Relaxed point defects in Sr2Sc2O5 (Ima2)

Each is one defect in a periodic cell, named by the atoms that it adds and removes. Nearby atoms may have rearranged, and its site needn't be the most stable one. Unless it was free, the lattice is the bulk crystal's, which may come from another functional.

One O vacancy (O49Sc20Sr20), relaxed in r2SCAN:
89
Lattice="-7.8382 2.9752 8.6188 0 5.9505 17.2376 15.6763 5.9505 -11.4917" pbc="T T T"
O 15.461 7.417 -7.161
Sc 11.746 6.375 -5.99
O 10.001 5.577 -5.597
O 7.644 4.446 -4.288
Sc 11.86 8.499 -3.142
Sr 9.5 5.819 -2.894
O 11.757 6.739 -2.224
O 7.641 4.491 -1.417
O 8.039 7.434 -1.416
Sc 3.912 5.573 -0.242
Sr 1.668 2.859 -0.04
Sc 7.834 5.96 0.027
Sr 6.171 8.784 0.011
Sr 13.993 9.075 -0.036
O 5.665 6.357 0.144
Sr 9.512 9.08 0.055
O 3.905 3.797 0.658
O 11.771 8.143 0.698
O -0.104 1.498 1.442
O 8.015 7.457 1.466
Sc 11.763 8.504 2.668
Sr 6.156 6.094 2.841
Sc 0.015 2.977 2.899
Sr 1.671 6.104 2.856
Sc 7.82 8.925 2.909
O 5.648 8.542 3.019
O 10.001 9.293 3.019
O 2.159 2.612 3.107
O 3.919 5.172 3.527
O 0.17 4.49 4.326
O 7.995 7.42 4.334
O 7.665 10.431 4.328
Sc 3.913 5.534 5.51
Sr -1.652 3.132 5.725
Sr 6.172 8.773 5.738
Sr 9.496 9.061 5.723
Sc 0.007 5.953 5.774
Sc 7.868 11.9 5.766
Sc 15.548 11.882 5.775
O -2.168 5.568 5.915
O 2.174 6.348 5.893
O 5.651 6.335 5.93
O 10.021 11.5 5.917
O 13.482 11.508 5.939
O -3.922 2.236 6.374
O 0.221 4.444 7.197
O 7.65 10.394 7.203
Sc 3.912 9.349 8.386
Sr -1.694 5.798 8.585
Sr 1.655 6.116 8.598
Sc 7.837 8.938 8.649
Sr 9.491 11.761 8.607
O -2.109 3.329 8.721
O 2.167 8.549 8.778
O 5.66 8.544 8.766
O 11.748 12.668 9.258
O 0.188 4.488 10.07
O -0.205 7.421 10.069
O 7.627 10.44 10.08
O 8.011 13.37 10.072
Sc -3.934 6.34 11.244
Sc -0.014 5.954 11.506
Sr 1.659 8.786 11.486
Sr 6.172 8.772 11.471
Sc 7.827 11.906 11.522
O -2.177 5.565 11.65
O 2.165 6.343 11.64
O 5.659 12.298 11.686
O 3.926 9.674 12.159
O -0.217 7.461 12.944
O 8.019 13.42 12.955
Sc 3.911 9.32 14.141
Sr -6.168 5.794 14.333
Sr -1.686 5.799 14.303
Sr 1.646 6.109 14.314
Sr 6.16 12.016 14.347
Sc -0.019 8.925 14.39
O 2.133 8.565 14.469
O -3.924 6.704 15.016
O 3.907 11.13 15.012
O -0.18 7.41 15.833
O 0.186 10.438 15.824
Sc -3.935 6.368 17
Sr -1.672 9.099 17.227
O 2.162 12.306 17.402
O -3.929 8.169 17.873
O 0.201 10.394 18.692
Sc -3.928 8.516 19.862
O -2.168 9.297 20.219
